Relaxed structures: R-3m RbLaS2(10-14) on F-43m TiNiSn(110)

2 cells of RbLaS2(10-14) on 3 of TiNiSn(110), with [1-210] along [1-10]; the film is strained by −2.6% and −3.0% in the plane and +1.5% along its normal. The learned potential PET-MAD placed the film on the substrate, for up to three pairs of terminations. DFT then relaxed up to 6 Å on each side of the interface, with the rest of the substrate held and the rest of the film rigid, and the same atoms of each slab alone.

The interface (12 La, 33 Ni, 12 Rb, 24 S, 33 Sn and 33 Ti atoms), relaxed in r2SCAN+rVV10:
147
Lattice="4.1671 0 0 0 17.6794 0 0 0 53.76" pbc="T T F"
Sn 0.001 2.871 7.018
Sn 0.001 8.764 7.018
Sn 0.001 14.657 7.018
Ni 2.085 4.353 7.293
Ti 0.001 5.792 7.305
Ni 2.085 10.246 7.293
Ti 0.001 11.685 7.305
Ni 2.085 16.139 7.293
Ti 0.001 17.578 7.305
Ni 0 1.463 9.241
Ti 2.086 2.945 9.21
Ni 0 7.356 9.241
Ti 2.086 8.838 9.21
Ni 0 13.249 9.241
Ti 2.086 14.731 9.21
Sn 2.084 0.012 9.28
Sn 2.084 5.905 9.28
Sn 2.084 11.798 9.28
Ti 0.001 0.003 11.338
Sn 0 2.948 11.317
Ni 2.084 4.418 11.336
Ti 0.001 5.896 11.338
Sn 0 8.841 11.317
Ni 2.084 10.311 11.336
Ti 0.001 11.789 11.338
Sn 0 14.735 11.317
Ni 2.084 16.204 11.336
Sn 2.084 0 13.402
Ni 0 1.473 13.402
Ti 2.084 2.947 13.402
Sn 2.084 5.893 13.402
Ni 0 7.366 13.402
Ti 2.084 8.84 13.402
Sn 2.084 11.786 13.402
Ni 0 13.259 13.402
Ti 2.084 14.733 13.402
Ti 0 0 15.485
Sn 0 2.947 15.485
Ni 2.084 4.42 15.485
Ti 0 5.893 15.485
Sn 0 8.84 15.485
Ni 2.084 10.313 15.485
Ti 0 11.786 15.485
Sn 0 14.733 15.485
Ni 2.084 16.206 15.485
Sn 2.084 0 17.569
Ni 0 1.473 17.569
Ti 2.084 2.947 17.569
Sn 2.084 5.893 17.569
Ni 0 7.366 17.569
Ti 2.084 8.84 17.569
Sn 2.084 11.786 17.569
Ni 0 13.259 17.569
Ti 2.084 14.733 17.569
Ti 0 0 19.652
Sn 0 2.947 19.652
Ni 2.084 4.42 19.652
Ti 0 5.893 19.652
Sn 0 8.84 19.652
Ni 2.084 10.313 19.652
Ti 0 11.786 19.652
Sn 0 14.733 19.652
Ni 2.084 16.206 19.652
Sn 2.084 0 21.736
Ni 0 1.473 21.736
Ti 2.084 2.947 21.736
Sn 2.084 5.893 21.736
Ni 0 7.366 21.736
Ti 2.084 8.84 21.736
Sn 2.084 11.786 21.736
Ni 0 13.259 21.736
Ti 2.084 14.733 21.736
Sn 0 2.947 23.801
Ni 2.084 4.411 23.812
Ti 0 5.898 23.824
Sn 0 8.845 23.809
Ni 2.083 10.328 23.813
Ti 0 11.78 23.828
Sn 0 14.732 23.823
Ni 2.083 16.214 23.818
Ti 0 17.671 23.81
Ti 2.083 2.953 25.847
Ni 0 7.357 25.846
Sn 2.084 0.026 25.878
Ni 0 1.462 25.913
Sn 2.083 5.93 25.909
Ti 2.083 8.844 25.896
Sn 2.083 11.827 25.89
Ni 0 13.259 25.894
Ti 2.084 14.743 25.934
Sn 0 3.104 27.801
Ni 2.083 4.49 27.922
Ni 2.083 10.279 27.85
Ni 2.084 16.204 27.883
Ti 0 17.614 27.934
Sn 0 8.724 27.971
Ti 0 11.601 28.01
Sn 0 14.654 28.072
Ti 0 5.911 28.193
S 0 1.533 29.895
S 0 11.234 30.363
La 2.084 3.789 30.528
La 2.084 13.26 30.581
S 0 5.755 30.825
Rb 2.083 8.394 30.851
Rb 2.084 17.271 31.241
S 0 15.013 31.383
S 2.084 3.76 33.527
S 2.084 12.646 33.552
Rb 0.001 10.212 33.831
La 0.001 5.721 33.874
Rb 0.001 1.319 34.104
La 0.001 14.528 34.082
S 2.084 7.667 34.17
S 2.084 16.556 34.342
S 0.002 5.754 36.926
S 0.002 14.593 36.926
Rb 2.084 3.28 37.159
La 2.083 7.698 37.158
Rb 2.084 12.12 37.159
La 2.083 16.538 37.158
S 4.165 0.807 37.392
S 4.165 9.647 37.392
S 2.086 7.732 40.09
S 2.086 16.571 40.09
La 0 0.836 40.322
Rb 0.001 5.258 40.323
La 0 9.676 40.322
Rb 0.001 14.098 40.323
S 2.082 2.785 40.556
S 2.082 11.624 40.556
S 0.001 0.867 43.255
S 0.001 9.706 43.255
La 2.082 2.791 43.486
Rb 2.085 7.255 43.459
La 2.082 11.631 43.486
Rb 2.085 16.094 43.459
S 4.164 4.777 43.639
S 4.164 13.617 43.639
S 2.084 2.94 46.379
La 4.165 4.935 46.446
S 2.084 11.78 46.379
La 4.165 13.775 46.446
Rb 0.003 0.432 46.776
S 2.082 6.751 46.767
Rb 0.003 9.272 46.776
S 2.082 15.591 46.767

The strained slab of R-3m RbLaS2(10-14) alone (12 La, 12 Rb and 24 S atoms), relaxed in r2SCAN+rVV10:
48
Lattice="4.1671 0 0 0 17.6794 0 0 0 30.24" pbc="T T F"
S 0.002 1.818 7.07
Rb 2.086 8.14 7.054
S 0.002 10.657 7.074
Rb 2.086 16.98 7.054
La 2.086 3.65 7.404
La 2.086 12.489 7.405
S 0.002 5.639 7.47
S 0.002 14.478 7.47
S 2.085 3.792 10.212
S 2.085 12.632 10.214
Rb 0.001 1.309 10.401
La 0.001 5.778 10.375
Rb 0.001 10.15 10.408
La 0.001 14.618 10.375
S 2.085 7.704 10.608
S 2.085 16.544 10.608
S 0.003 5.777 13.31
S 0.003 14.617 13.31
Rb 2.085 3.304 13.543
La 2.084 7.722 13.542
Rb 2.085 12.144 13.543
La 2.084 16.561 13.542
S 4.166 0.831 13.776
S 4.166 9.67 13.776
S 2.086 7.755 16.474
S 2.086 16.595 16.474
La 0 0.86 16.705
Rb 0.001 5.282 16.706
La 0 9.7 16.705
Rb 0.001 14.121 16.706
S 2.082 2.808 16.939
S 2.082 11.648 16.939
S 0.002 0.89 19.639
S 0.002 9.73 19.639
Rb 2.086 7.278 19.843
Rb 2.086 16.118 19.843
La 2.083 2.815 19.87
La 2.083 11.655 19.87
S 4.164 4.801 20.022
S 4.164 13.641 20.022
S 2.085 2.964 22.762
La 4.165 4.959 22.83
S 2.085 11.804 22.762
La 4.165 13.799 22.83
Rb 0.003 0.456 23.16
S 2.082 6.775 23.15
Rb 0.003 9.296 23.16
S 2.082 15.614 23.15
